Relaxed surfaces of Cd3As2 (Ia-3)

Miller indices refer to the conventional cell with roughly a = 12.8 Å. A slab's termination, or an adsorbate's site, needn't be the most stable one. Unless it was free, the lattice is the bulk crystal's, which may come from another functional.

A (111) slab (48 As and 72 Cd atoms), relaxed in r2SCAN+rVV10 with the first 40 atoms held:
120
Lattice="17.9381 0 0 8.9691 15.5349 0 0 0 24.0994" pbc="T T F"
Cd 6.946 3.767 10.852
Cd 11.203 4.132 10.852
Cd 8.759 7.636 10.852
Cd 15.541 4.226 11.119
Cd 13.664 7.457 11.105
Cd 22.586 8.105 11.105
Cd 24.446 11.346 11.119
Cd 13.828 15.498 11.119
Cd 17.564 15.508 11.105
Cd 17.775 7.852 11.462
Cd 20.189 11.467 11.462
Cd 15.851 11.75 11.462
As 11.062 1.381 11.928
As 4.634 5.265 11.928
As 11.211 8.889 11.928
As 20.18 8.889 11.928
As 15.546 9.148 11.928
As 18.088 13.032 11.928
As 8.969 5.178 12.05
As 17.938 5.178 12.05
As 13.454 12.946 12.05
As 22.423 12.946 12.05
As 2.392 1.208 12.172
As 6.727 1.467 12.172
As 15.696 1.467 12.172
As 13.304 5.092 12.172
As 6.876 8.976 12.172
As 8.819 12.859 12.172
Cd 18.102 2.505 12.637
Cd 11.056 14.141 12.637
Cd 24.656 14.424 12.637
Cd 13.29 2.252 12.995
Cd 4.274 2.899 12.995
Cd 20.335 6.131 12.981
Cd 9.343 10.384 12.995
Cd 13.08 10.394 12.981
Cd 20.399 14.546 12.981
Cd 9.18 2.72 13.248
Cd 6.735 6.225 13.248
Cd 10.992 6.589 13.248
Cd 17.709 2.558 7.78
Cd 24.806 14.057 7.78
Cd 11.299 14.454 7.78
As 13.627 0.03 7.974
Cd 4.686 2.559 8.027
Cd 13.379 2.779 8.027
As 2.182 3.718 7.974
Cd 15.523 6.422 8.034
Cd 8.842 10.197 8.027
Cd 22.554 10.232 8.034
As 11.098 11.786 7.974
Cd 15.738 14.416 8.034
Cd 8.654 2.463 8.19
As 11.014 3.721 8.244
As 6.684 4.136 8.244
Cd 11.478 6.263 8.19
Cd 6.775 6.809 8.19
As 9.208 7.678 8.244
As 0 0 8.261
As 17.913 7.639 8.321
As 15.597 11.737 8.321
As 20.304 11.694 8.321
As 4.53 0.039 8.443
As 15.639 3.904 8.443
As 22.265 7.681 8.43
As 13.457 7.947 8.43
As 6.738 11.592 8.443
As 18.092 15.442 8.43
Cd 19.871 9.183 9.037
Cd 15.955 9.27 9.037
Cd 17.989 12.617 9.037
Cd 11.452 0.806 9.395
Cd 3.941 5.214 9.395
Cd 11.514 9.515 9.395
Cd 18.642 5.388 9.452
Cd 13.283 12.231 9.452
Cd 21.889 13.451 9.452
Cd 15.462 0.892 9.688
Cd 2.01 1.699 9.688
Cd 9.435 12.944 9.688
Cd 15.928 8.658 14.411
Cd 20.415 9.465 14.411
Cd 17.472 12.947 14.411
Cd 17.234 4.969 14.647
Cd 22.956 12.441 14.647
Cd 13.624 13.66 14.647
Cd 6.424 0.842 14.704
Cd 13.997 5.143 14.704
Cd 6.486 9.55 14.704
Cd 1.983 1.087 15.062
Cd 16.005 1.174 15.062
Cd 8.919 13.274 15.062
As 4.481 2.41 15.669
As 13.611 2.676 15.669
As 20.237 6.453 15.657
As 13.408 10.317 15.657
As 8.815 10.449 15.669
As 20.169 14.3 15.657
As 17.963 2.717 15.779
As 17.938 10.357 15.838
As 11.31 14.155 15.779
As 24.541 14.198 15.779
As 8.73 2.678 15.855
Cd 11.163 3.548 15.909
Cd 6.46 4.094 15.909
As 11.254 6.221 15.855
As 6.924 6.635 15.855
Cd 9.284 7.893 15.909
Cd 13.323 0.124 16.066
Cd 9.096 0.159 16.072
Cd 2.415 3.935 16.066
As 15.756 6.638 16.125
Cd 4.559 7.578 16.072
Cd 13.252 7.798 16.072
As 22.249 10.326 16.125
Cd 11.169 11.476 16.066
As 15.809 14.105 16.125
Cd 18.168 7.798 16.319
Cd 15.608 11.437 16.319
Cd 20.039 11.834 16.319

A (110) slab (32 As and 48 Cd atoms), relaxed in r2SCAN+rVV10 with the first 40 atoms held:
80
Lattice="10.9848 0 0 -3.6616 10.3566 0 0 0 30.6687" pbc="T T F"
Cd 0.9 5.141 11.675
Cd 8.209 7.457 11.838
As 5.37 0.086 11.899
Cd 4.547 2.927 11.885
As 1.831 2.589 12.048
As 5.492 7.767 12.048
Cd 10.099 2.252 12.212
As -1.709 5.092 12.198
Cd 2.776 8.078 12.259
Cd 2.762 0.037 12.422
Cd 6.424 0.952 14.136
As 1.953 6.387 14.141
Cd 6.424 9.367 14.072
As 5.37 3.711 14.291
Cd 7.956 4.132 14.299
Cd 4.905 6.289 14.282
As -1.953 8.889 14.291
As 9.032 1.381 14.44
Cd 2.418 3.784 14.446
Cd -0.633 6.589 14.51
Cd 2.776 0.027 16.159
Cd -0.633 2.72 16.323
Cd 2.418 7.683 16.37
As 5.37 7.854 16.383
As 5.492 0 16.533
As -1.831 5.178 16.533
As 1.953 2.503 16.683
Cd 4.905 2.674 16.696
Cd 7.956 7.636 16.743
Cd 4.547 10.329 16.907
Cd 7.956 3.767 18.556
Cd 4.905 6.572 18.62
As -1.709 8.976 18.626
As 9.276 1.467 18.775
Cd 2.418 4.068 18.784
Cd -0.633 6.225 18.767
As 1.953 6.646 18.775
As 5.37 3.97 18.925
Cd 0.9 9.404 18.93
Cd 0.9 0.989 18.994
As 1.74 2.53 7.134
As 8.898 5.093 7.244
As 5.267 0.144 7.351
Cd 6.289 5.176 7.382
Cd 3.849 9.369 7.4
As 5.824 7.808 7.552
Cd 4.252 2.49 7.997
Cd -0.799 2.91 8.006
Cd -2.419 7.493 8.125
Cd 1.745 4.82 8.223
Cd 0.633 8.96 9.216
Cd 1.455 1.478 9.579
Cd 6.5 1.097 9.685
As 5.517 4.024 9.733
Cd 4.56 6.563 9.739
As 1.892 6.738 9.823
As 9.125 1.416 9.867
Cd 8.207 4.381 9.868
Cd 6.256 9.273 9.869
As -1.894 9.208 9.986
Cd 8.176 0.143 20.837
As 8.866 5.194 20.86
As 5.528 7.877 20.92
Cd -2.61 7.985 20.891
As 5.501 0.148 21.117
Cd 4.675 2.694 21.104
As 1.599 2.83 21.051
Cd 2.887 7.359 21.235
Cd 9.893 2.76 21.413
Cd 6.365 5.516 21.916
Cd 1.945 0.642 22.28
Cd -0.266 5.905 22.457
Cd 2.831 4.428 22.839
Cd 0.605 8.944 22.772
Cd 6.427 9.423 22.955
Cd 6.761 1.863 23.188
As -1.975 8.732 23.407
As 9.226 1.401 23.547
As 5.256 3.908 23.602
As 1.847 6.714 23.625

A (332) slab (64 As and 96 Cd atoms), relaxed in r2SCAN+rVV10 with the first 64 atoms held:
160
Lattice="17.9381 0 0 0 21.0343 0 0 0 26.2191" pbc="T T F"
As 13.304 8.541 11.027
As 11.062 4.844 11.433
Cd 2.397 9.705 11.643
Cd 15.477 20.253 11.606
As 2.392 4.717 11.703
As 6.727 4.972 11.658
As 15.696 4.972 11.658
Cd 10.992 10.203 11.826
Cd 0.163 6.074 11.936
Cd 6.735 9.844 11.889
Cd 11.22 20.432 11.923
Cd 6.882 20.711 11.874
Cd 17.728 16.553 11.988
As 9.119 1.02 12.109
As 4.485 0.956 12.244
As 13.454 0.956 12.244
Cd 4.274 6.525 12.219
Cd 13.617 17.059 12.156
Cd 13.29 5.888 12.332
Cd 4.695 16.421 12.269
As 17.789 0.892 12.379
Cd 9.18 6.393 12.499
Cd 2.087 2.235 12.614
Cd 15.687 2.514 12.565
Cd 2.234 13.102 12.599
Cd 8.806 16.872 12.552
Cd 15.915 12.743 12.662
Cd 6.572 13.242 12.845
As 2.242 17.975 12.83
As 11.211 17.975 12.83
As 6.577 18.23 12.785
Cd 11.43 2.694 12.882
As 15.845 18.102 13.055
As 13.603 14.405 13.461
Cd 13.828 9.044 13.587
Cd 17.564 9.051 13.572
As 0 14.342 13.596
As 8.969 14.342 13.596
Cd 0.374 19.632 13.621
Cd 4.111 19.639 13.605
As 4.335 14.278 13.731
As 2.093 10.581 14.137
Cd 6.508 4.955 14.31
Cd 11.366 15.441 14.347
As 11.361 10.453 14.407
As 6.727 10.708 14.362
As 15.696 10.708 14.362
Cd 2.023 15.94 14.53
Cd 2.251 5.135 14.627
Cd 15.851 5.413 14.578
Cd 9.133 11.811 14.64
Cd 15.704 15.581 14.594
Cd 8.759 1.256 14.693
As 0.15 6.757 14.813
Cd 4.648 1.761 14.86
As 4.485 6.693 14.948
As 13.454 6.693 14.948
Cd 13.243 12.262 14.923
Cd 13.664 1.123 14.973
Cd 4.321 11.624 15.036
As 8.819 6.629 15.084
Cd 0.21 12.13 15.204
Cd 17.775 1.575 15.256
Cd 6.718 8.251 15.269
Cd 2.622 1.511 7.717
As 0.208 2.681 7.77
As 13.403 2.895 7.758
As 8.833 3.008 8.045
Cd 15.808 1.638 8.143
As 4.297 3.437 8.137
Cd 6.382 1.919 8.173
As 2.191 20.019 8.467
Cd 9.312 0.489 8.564
Cd 13.614 18.708 8.731
Cd 17.791 18.753 8.907
As 15.674 20.189 8.926
Cd 11.183 3.567 9.044
As 11.295 19.988 9.126
As 6.857 20.443 9.102
Cd 1.68 4.075 9.32
Cd 6.57 14.739 9.441
Cd 15.719 15.12 9.425
As 0.084 16.247 9.392
Cd 6.667 17.917 9.422
Cd 13.043 0.912 9.534
Cd 14.714 4.192 9.473
Cd 2.288 14.858 9.502
Cd 10.92 17.419 9.462
As 13.358 16.222 9.583
As 4.495 16.276 9.556
Cd 0.478 0.755 9.799
Cd 8.856 10.996 9.792
As 11.202 12.17 9.845
As 8.725 16.217 9.841
Cd 4.324 20.901 9.787
Cd 4.428 11.245 9.933
As 15.622 12.55 10.036
Cd 6.742 7.089 10.147
As 2.113 12.331 10.061
Cd 11.224 7.213 10.174
Cd 13.619 10.994 10.192
Cd 17.728 11.108 10.173
As 6.72 12.337 10.275
Cd 2.726 18.187 10.266
As 8.969 8.459 10.511
Cd 15.672 7.653 10.639
As 4.659 8.636 10.589
Cd 8.391 3.132 10.671
Cd 4.811 3.256 10.753
As 0.108 8.568 10.863
Cd 9.619 13.984 11.007
Cd 12.839 13.994 10.987
Cd 11.6 18.949 15.135
Cd 6.878 18.049 15.292
Cd 15.423 19.305 15.348
As 2.265 2.694 15.541
As 15.571 2.923 15.463
As 11.289 2.832 15.647
Cd 11.073 8.078 15.643
Cd 2.332 8.419 15.613
Cd 9.117 4.186 15.86
As 6.851 2.808 15.993
Cd 13.352 4.294 16.035
Cd 8.29 14.517 16.237
Cd 4.975 14.781 16.203
As 4.449 20.1 16.287
As 17.821 20.051 16.269
As 8.953 20.079 16.502
Cd 2.18 0.212 16.611
Cd 6.687 0.252 16.803
Cd 11.061 0.502 16.805
As 13.334 20.122 16.769
As 11.29 16.156 16.945
Cd 15.302 10.404 16.99
Cd 0.166 17.556 16.967
Cd 17.223 7.295 17.138
As 15.833 16.296 17.124
Cd 13.535 17.395 17.141
Cd 4.356 17.684 17.129
As 2.322 16.145 17.159
Cd 9.214 17.598 17.215
Cd 13.656 7.755 17.448
As 9.08 12.306 17.434
As 6.781 16.4 17.395
Cd 4.677 7.53 17.492
As 13.472 12.281 17.599
As 4.696 12.484 17.649
Cd 11.217 10.67 17.695
Cd 15.604 13.795 17.691
Cd 8.864 7.807 17.772
Cd 6.91 10.89 17.834
As 17.889 12.455 17.817
Cd 2.254 13.61 17.762
Cd 11.298 13.747 17.804
Cd 3.299 10.435 18.123
As 2.128 8.182 18.298
Cd 0.133 9.961 18.382
As 11.308 8.222 18.478
As 6.645 8.49 18.787
As 15.764 8.504 18.822

A (321) slab (64 As and 96 Cd atoms), relaxed in r2SCAN+rVV10 with the first 71 atoms held:
160
Lattice="10.9848 0 0 -3.6616 27.401 0 0 0 28.9659" pbc="T T F"
Cd 2.762 22.176 11.462
Cd 2.776 5.775 11.606
Cd 4.905 12.765 11.789
As 1.953 12.885 11.912
Cd 0.886 19.21 11.871
Cd -3.029 26.659 11.895
As 5.492 5.872 11.968
Cd -0.633 12.485 12.041
As -1.831 19.572 11.968
As 5.37 26.259 12.025
Cd 6.437 19.934 12.065
Cd 2.418 26.379 12.147
Cd 8.209 5.968 12.33
Cd 4.561 16.968 12.474
As 9.032 3.458 12.646
Cd 7.956 10.094 12.647
Cd 6.08 3.292 12.689
Cd 2.418 10.452 12.763
Cd 6.424 23.602 12.781
As 5.37 10.406 12.929
As -1.953 24.106 12.929
As 1.953 17.093 12.985
Cd 0.633 3.37 13.057
Cd 8.209 14.944 13.398
Cd -0.9 21.746 13.356
As 9.276 7.992 13.607
As 1.831 0.979 13.663
As 5.492 14.679 13.663
As 1.709 21.366 13.72
Cd 2.776 14.414 13.928
Cd 0.9 7.612 13.97
As 9.032 12.265 14.341
Cd -0.633 25.988 14.269
As 1.953 5.252 14.398
As 5.615 18.952 14.398
Cd 4.561 5.757 14.545
Cd -2.418 18.906 14.563
Cd 4.905 26.066 14.637
Cd 3.029 19.265 14.679
As 1.953 25.9 14.68
Cd 6.424 12.39 14.852
Cd 2.776 23.39 14.996
Cd 8.567 2.979 15.179
As 5.615 3.099 15.302
Cd 4.547 9.424 15.261
Cd 0.633 16.873 15.285
Cd 3.029 2.699 15.431
As 1.831 9.786 15.358
As -1.953 16.473 15.415
As 5.492 23.487 15.358
Cd -0.886 10.148 15.455
Cd 6.08 16.593 15.537
Cd -2.776 23.583 15.72
Cd 8.223 7.182 15.864
Cd 0.633 0.307 16.037
As -1.953 21.073 16.036
Cd 6.08 20.907 16.079
Cd 6.08 0.666 16.153
Cd -0.9 13.816 16.171
As 9.032 0.62 16.319
As 1.709 14.32 16.319
As 5.615 7.307 16.375
Cd 0.633 20.985 16.447
Cd 2.762 11.96 16.746
Cd 0.886 5.158 16.788
As -1.709 25.607 16.997
As 9.154 4.893 17.053
As 5.37 11.58 17.11
As 1.831 18.594 17.053
Cd 6.437 4.628 17.318
Cd 0.9 25.227 17.36
As 5.588 4.56 7.216
As 2.101 11.185 7.324
As 5.332 24.666 7.371
Cd -3.187 25.294 8.045
Cd 5.218 27.137 7.974
As -1.729 22.849 8.136
As 1.685 15.371 8.293
As 5.202 8.446 8.416
Cd 5.004 11.019 8.432
As 9.011 2.191 8.479
Cd 3.481 4.328 8.509
Cd 0.93 22.52 8.497
Cd 6.279 2.604 8.676
Cd 0.011 10.947 8.689
Cd 1.54 17.809 8.661
Cd 6.618 22.674 8.754
Cd 2.577 9.185 8.934
Cd 0.527 1.71 8.996
Cd 4.179 15.669 9.012
As 9.1 6.581 9.088
Cd 7.636 8.869 9.17
As 5.479 13.376 9.247
Cd 6.492 5.854 9.347
Cd 2.482 12.851 9.336
As 1.678 20.204 9.44
Cd 0.781 26.812 9.412
As -1.814 26.942 9.421
Cd 4.204 19.723 9.794
Cd 7.941 13.371 9.923
Cd -1.849 21.091 9.967
Cd 4.498 24.806 9.954
As 5.599 17.608 10.081
As 1.774 24.446 10.113
As 1.685 3.778 10.228
Cd 10.033 4.457 10.204
As 8.967 10.88 10.178
Cd -1.044 24.219 10.475
Cd 8.089 17.308 10.766
As 5.612 1.314 10.889
Cd -0.718 8.056 10.942
Cd 1.077 15.542 10.947
As 5.368 22.03 10.915
Cd 8.626 1.335 11.054
Cd 4.959 8.497 11.135
As -1.569 15.155 11.063
As 1.884 8.257 11.245
Cd 3.114 1.876 11.525
As 1.6 2.42 17.703
As 9.225 9.018 17.736
As 2.191 22.889 17.746
Cd 1.202 9.069 17.935
Cd 4.705 24.012 17.931
As 5.519 16.012 17.969
Cd 6.566 13.656 18.097
Cd 2.927 15.824 18.135
Cd -2.124 16.415 18.076
Cd 6.703 9.656 18.342
Cd 3.193 20.371 18.283
Cd 3.53 0.998 18.516
Cd 9.951 2.751 18.47
Cd 4.27 7.364 18.708
As 9.142 13.746 18.688
As 5.665 20.431 18.66
As 2.068 27.209 18.705
Cd -1.004 11.283 18.781
Cd -1.99 20.566 18.775
Cd 5.03 27.133 18.789
Cd 3.019 4.349 18.919
As 1.662 6.635 18.875
Cd 6.58 18.056 19.058
As 1.626 11.475 19.209
Cd 0.086 22.922 19.184
Cd 9.859 6.833 19.276
Cd -2.729 24.837 19.288
Cd 0.526 17.535 19.496
As 5.437 4.257 19.725
Cd 0.63 14.072 19.765
Cd 6.613 22.469 19.808
Cd 6.779 2.052 19.921
As -1.915 18.261 19.97
As 5.733 24.991 20.113
Cd 3.444 10.071 20.215
As 5.592 8.812 20.562
As 2.149 15.935 20.627
As 9.248 1.601 20.727
As -1.849 22.633 20.693
Cd 6.651 6.363 20.761
Cd 9.128 4.108 21.223
As 9.037 6.552 21.71

A (321) slab (64 As and 96 Cd atoms), relaxed in r2SCAN+rVV10 with the first 88 atoms held:
160
Lattice="10.9848 0 0 -3.6616 27.401 0 0 0 30.6055" pbc="T T F"
Cd 10.085 4.131 11.606
Cd 4.547 24.73 11.648
As 9.154 10.765 11.913
As 5.615 17.778 11.856
As 1.831 24.465 11.913
As 1.709 3.751 11.969
Cd 8.223 17.398 12.22
Cd -0.886 24.2 12.178
Cd -0.633 8.373 12.518
As 5.615 1.337 12.647
As -1.709 15.038 12.647
As 5.37 22.051 12.591
Cd 8.567 1.291 12.812
Cd 0.9 15.543 12.795
Cd 3.029 1.65 12.929
As 1.953 8.286 12.93
Cd 4.905 8.452 12.887
Cd 2.762 22.176 13.102
Cd 2.776 5.775 13.246
Cd 4.905 12.765 13.429
Cd 0.886 19.21 13.51
Cd -3.029 26.659 13.535
As 5.492 5.872 13.608
As 1.953 12.885 13.551
As -1.831 19.572 13.608
Cd -0.633 12.485 13.681
Cd 6.437 19.934 13.705
As 5.37 26.259 13.664
Cd 2.418 26.379 13.787
Cd 8.209 5.968 13.97
Cd 4.561 16.968 14.114
Cd 6.08 3.292 14.328
As 9.032 3.458 14.286
Cd 7.956 10.094 14.287
Cd 2.418 10.452 14.403
Cd 6.424 23.602 14.421
As 5.37 10.406 14.568
As 1.953 17.093 14.625
As -1.953 24.106 14.568
Cd 0.633 3.37 14.697
Cd 8.209 14.944 15.038
Cd -0.9 21.746 14.996
As 9.276 7.992 15.246
As 1.831 0.979 15.303
As 5.492 14.679 15.303
As 1.709 21.366 15.359
Cd 0.9 7.612 15.61
Cd 2.776 14.414 15.568
Cd -0.633 25.988 15.908
As 1.953 5.252 16.037
As 9.032 12.265 15.981
As 5.615 18.952 16.037
Cd 4.561 5.757 16.185
Cd -2.418 18.906 16.202
Cd 3.029 19.265 16.319
As 1.953 25.9 16.32
Cd 4.905 26.066 16.277
Cd 6.424 12.39 16.492
Cd 2.776 23.39 16.636
Cd 8.567 2.979 16.819
As 5.615 3.099 16.941
Cd 4.547 9.424 16.9
Cd 0.633 16.873 16.925
As 1.831 9.786 16.998
As 5.492 23.487 16.998
Cd 3.029 2.699 17.071
Cd -0.886 10.148 17.095
As -1.953 16.473 17.054
Cd 6.08 16.593 17.177
Cd -2.776 23.583 17.36
Cd 8.223 7.182 17.504
Cd 0.633 0.307 17.677
Cd 6.08 20.907 17.718
As -1.953 21.073 17.676
Cd 6.08 0.666 17.793
Cd -0.9 13.816 17.811
As 9.032 0.62 17.958
As 5.615 7.307 18.015
As 1.709 14.32 17.958
Cd 0.633 20.985 18.087
Cd 0.886 5.158 18.428
Cd 2.762 11.96 18.386
As -1.709 25.607 18.636
As 9.154 4.893 18.693
As 5.37 11.58 18.749
As 1.831 18.594 18.693
Cd 6.437 4.628 18.958
Cd 0.9 25.227 19
As 1.987 22.908 7.156
Cd 2.006 25.347 7.625
As 1.829 6.693 7.788
Cd 4.348 22.542 8.116
As 5.366 0.4 8.273
As 5.822 20.475 8.467
Cd 1.86 9.082 8.576
As 5.598 4.427 8.911
Cd 4.167 27.218 8.995
Cd 4.102 6.712 9.061
As 1.737 11.566 9.053
As 5.52 25.022 9.207
Cd 1.322 22.856 9.642
Cd 0.187 6.405 9.669
Cd 4.278 11.072 9.882
As -1.506 22.817 9.891
As 1.724 15.593 10.133
Cd -3.059 24.901 10.131
Cd 6.291 2.177 10.208
As 9.008 2.169 10.239
Cd 3.453 3.888 10.156
Cd 10.692 0.274 10.265
As 5.265 8.722 10.27
Cd 6.938 21.889 10.293
Cd 0.963 26.621 10.499
Cd 7.756 8.952 10.606
Cd 4.453 19.927 10.571
Cd 2.063 17.976 10.743
Cd 4.386 15.708 10.813
As 5.438 13.241 10.861
Cd 2.507 13.255 11.001
Cd 6.426 5.584 11.074
As 9.022 6.556 11.105
As 1.656 20.421 11.177
Cd 0.923 10.517 11.313
As -1.652 26.979 11.271
Cd 7.896 13.17 11.522
Cd -1.054 20.892 11.49
Cd 1.274 8.353 19.043
Cd 3.101 16.214 19.031
Cd 6.898 9.553 19.13
As 1.436 2.463 19.336
As 1.944 22.858 19.4
As 9.443 9.029 19.509
Cd 8.474 16.486 19.646
Cd 4.542 23.631 19.574
As 5.536 15.9 19.707
Cd 6.816 13.537 19.781
Cd 3.292 20.607 19.826
Cd 3.162 0.649 19.927
Cd 4.106 6.718 20.031
Cd -2.596 20.044 19.98
Cd 9.772 2.524 20.059
Cd 9.446 11.47 20.184
As -1.672 13.924 20.443
Cd 0.038 18.272 20.444
Cd 7.484 25.149 20.392
Cd 4.76 26.956 20.351
As 1.894 27.364 20.366
Cd 5.864 18.303 20.454
As 5.773 20.846 20.464
Cd 2.772 4.067 20.784
Cd 9.612 6.537 20.829
As 1.616 6.557 20.803
As 5.267 4.335 21.323
Cd 6.67 2.061 21.573
As -2.114 18.122 21.674
As 5.38 24.855 21.698
As 9.097 1.647 22.43
Cd 6.764 5.99 22.514
Cd 9.194 4.097 23.017
As 9.028 6.632 23.364

A (110) slab (64 As and 96 Cd atoms), relaxed in r2SCAN+rVV10 with the first 88 atoms held:
160
Lattice="10.9848 0 0 -3.6616 20.7132 0 0 0 32.3181" pbc="T T F"
Cd 8.209 7.795 11.675
Cd 0.886 18.151 11.675
Cd 7.956 0.131 11.838
Cd 0.633 10.488 11.838
Cd 4.905 5.094 11.885
As 1.953 5.265 11.899
Cd -2.418 15.45 11.885
As 5.615 15.621 11.899
As 9.154 2.589 12.048
As 5.492 7.767 12.048
As 1.831 12.946 12.048
As -1.831 18.124 12.048
Cd 2.418 0.085 12.212
As 9.032 10.27 12.198
Cd 6.08 10.441 12.212
As 1.709 20.627 12.198
Cd -0.633 5.047 12.259
Cd 3.029 15.404 12.259
Cd 2.776 7.74 12.422
Cd 6.437 18.097 12.422
Cd 10.352 1.178 14.072
Cd 2.418 3.983 14.136
As 9.032 6.387 14.141
Cd 3.029 11.535 14.072
Cd 6.08 14.34 14.136
As 1.709 16.743 14.141
Cd 4.905 1.478 14.299
Cd 7.956 3.636 14.282
As 5.37 4.056 14.291
As 1.709 9.235 14.291
Cd 8.567 11.835 14.299
Cd 0.633 13.992 14.282
As -1.953 14.413 14.291
As 5.37 19.591 14.291
As 1.953 1.381 14.44
Cd 6.424 6.815 14.446
As 5.615 11.738 14.44
Cd -0.9 17.172 14.446
Cd -0.9 8.757 14.51
Cd 2.762 19.113 14.51
Cd 2.762 7.731 16.159
Cd 6.424 18.087 16.159
Cd 6.437 10.046 16.323
Cd -0.886 20.403 16.323
As 9.276 2.676 16.383
Cd -0.886 5.516 16.37
As 1.953 13.032 16.383
Cd 2.776 15.872 16.37
As 5.492 0 16.533
As 1.831 5.178 16.533
As -1.831 10.357 16.533
As 5.492 15.535 16.533
Cd 8.209 0.31 16.743
Cd 4.547 4.841 16.696
As 5.37 7.681 16.683
Cd 0.886 10.667 16.743
Cd 8.209 15.197 16.696
As -1.953 18.038 16.683
Cd 0.9 2.626 16.907
Cd 4.561 12.983 16.907
Cd 4.561 1.6 18.556
Cd 8.223 3.541 18.62
As 1.709 8.976 18.626
Cd 8.223 11.957 18.556
Cd 0.9 13.898 18.62
As 5.37 19.332 18.626
As 1.953 1.122 18.775
As 9.276 6.3 18.775
Cd 6.69 6.721 18.784
Cd -1.243 8.878 18.767
As 5.615 11.478 18.775
As 1.953 16.657 18.775
Cd -0.633 17.077 18.784
Cd 2.418 19.235 18.767
As 5.615 3.97 18.925
Cd 1.243 6.374 18.93
As -1.709 14.327 18.925
Cd 4.905 16.73 18.93
Cd 4.294 9.179 18.994
Cd -3.029 19.535 18.994
Cd 0.886 2.616 20.644
Cd 4.547 12.973 20.644
Cd 4.294 5.31 20.807
Cd 7.956 15.666 20.807
As 5.615 0.086 20.868
Cd 1.243 10.272 20.854
As -1.709 10.443 20.868
Cd 4.905 20.629 20.854
As -1.867 18.191 7.148
As 5.472 0.27 7.247
As 5.626 7.902 7.241
As 5.736 15.604 7.328
Cd 6.446 2.689 7.399
Cd 0.177 3.677 7.411
As 2.048 5.359 7.413
As 9.083 2.237 7.549
As 9.082 10.089 7.478
As 1.635 12.895 7.524
Cd 4.026 13.737 7.503
Cd 6.498 10.384 7.965
Cd -2.684 15.782 7.999
Cd -0.673 20.447 8.019
Cd 4.638 5.645 8.061
Cd 0.577 10.546 8.103
Cd 4.168 20.462 8.133
Cd 8.073 7.715 8.211
Cd 0.275 17.39 8.25
Cd 4.565 17.06 9.13
Cd 0.821 6.831 9.186
Cd 4.525 8.573 9.557
Cd -2.793 18.809 9.565
As 5.559 3.803 9.729
Cd 8.268 3.847 9.699
Cd 2.511 3.861 9.668
Cd 2.913 11.817 9.724
Cd 6.272 14.23 9.71
Cd 0.877 14.266 9.682
Cd 10.297 1.329 9.847
Cd 8.808 11.464 9.769
As -1.763 14.103 9.766
Cd 5.015 1.15 9.86
As 1.94 1.266 9.876
As 9.345 6.242 9.892
As 2.064 16.679 9.861
As 1.924 9.105 9.953
As 5.52 11.707 9.959
As 5.61 19.38 9.988
As 9.156 2.564 20.872
As 5.594 7.802 21.04
As 1.803 12.975 20.99
As -1.727 18.156 21.036
Cd 2.975 0.009 21.216
As 1.757 5.096 21.228
Cd 9.623 5.21 21.216
As 5.376 15.458 21.189
Cd 2.311 15.66 21.242
Cd 6.617 10.448 21.275
Cd 6.451 2.606 21.433
Cd -0.843 12.865 21.748
Cd 9.269 8.557 22.555
Cd 2.003 18.978 22.619
Cd 7.566 19.332 22.604
Cd 3.939 8.884 22.693
Cd 6.859 6.243 22.766
Cd 0.959 7.016 22.774
Cd -0.498 16.46 22.78
Cd 4.615 17.339 22.827
Cd 3.01 11.833 23.032
Cd 6.754 13.616 22.956
Cd 3.174 3.211 23.061
As 1.674 1.159 23.231
As 1.555 9.46 23.424
As 5.201 19.806 23.394
Cd 10.122 1.757 23.5
As 5.583 4.068 23.471
As 5.509 11.405 23.494
As -1.869 14.401 23.518
As 9.342 6.251 23.651
As 1.979 16.68 23.661
Cd 8.008 3.22 24.286

A (211) slab (32 As and 48 Cd atoms), relaxed in r2SCAN+rVV10 with the first 36 atoms held:
80
Lattice="10.9848 0 0 0 17.9381 0 0 0 25.8776" pbc="T T F"
As 1.953 15.845 10.65
As 1.709 6.577 10.823
Cd 4.905 11.366 10.836
As 1.953 2.242 10.909
As 1.953 11.211 10.909
Cd 10.352 15.477 10.853
Cd 8.209 0.21 11.721
Cd 2.776 8.806 11.693
As 5.615 4.335 11.945
Cd 7.956 13.243 11.9
Cd 2.418 13.617 11.946
As 5.492 0 12.031
As 5.492 8.969 12.031
Cd 8.567 4.321 12.115
As 5.37 13.603 12.117
Cd 3.029 4.695 12.162
Cd 2.776 17.728 12.341
Cd 8.209 9.133 12.368
Cd 0.633 2.461 13.209
Cd 6.08 6.572 13.226
As 9.032 6.727 13.153
As 9.276 11.361 13.239
As 9.032 15.696 13.153
As 9.032 2.093 13.412
Cd 6.08 2.234 13.509
Cd 0.633 6.718 13.573
Cd 6.424 15.915 13.631
Cd 0.9 11.056 13.668
As 1.953 8.819 14.534
As 1.831 4.485 14.62
Cd 4.561 9.343 14.583
Cd 4.547 13.08 14.593
As 1.831 13.454 14.62
Cd 10.099 13.828 14.647
As 1.709 0.15 14.706
Cd 10.085 17.564 14.657
As 5.462 6.714 7.541
As 5.378 15.408 7.827
Cd 5.443 17.91 7.844
As 5.427 2.519 7.863
Cd 7.793 15.618 8.648
Cd 7.898 2.214 8.741
Cd 6.984 8.259 8.815
Cd 3.647 6.942 9.216
Cd 6.059 4.844 9.278
As 9.129 17.904 9.257
As 8.919 4.674 9.459
As 9.121 13.547 9.586
As 9.042 9.282 9.825
Cd 0.2 3.726 9.882
Cd 10.547 11.428 9.868
Cd 0.582 0.172 10.029
Cd 10.164 7 9.962
Cd 4.656 1.93 10.292
Cd 4.746 15.719 10.321
Cd 2.907 15.893 15.308
Cd 3.103 2.165 15.449
Cd 8.974 10.262 15.475
Cd 8.728 6.407 15.705
Cd 3.022 6.576 15.691
Cd 8.513 2.526 15.939
As 5.549 6.774 15.934
As 5.542 2.053 16.14
As 5.408 15.628 16.088
Cd 10.907 4.315 16.243
As 5.706 11.15 16.24
Cd 6.336 4.424 16.636
Cd 6.891 13.564 16.591
Cd 6.893 17.736 16.676
Cd 0.982 9.234 16.925
Cd 6.748 8.798 17.005
Cd 1.175 12.691 17
As 9.394 0.357 17.298
As 9.379 13.415 17.311
As 9.3 8.715 17.6
As 8.883 4.623 17.679
Cd 9.467 15.881 17.658
Cd 3.729 11.08 17.773
Cd 9.733 11.121 18.469
As 1.505 10.919 18.922
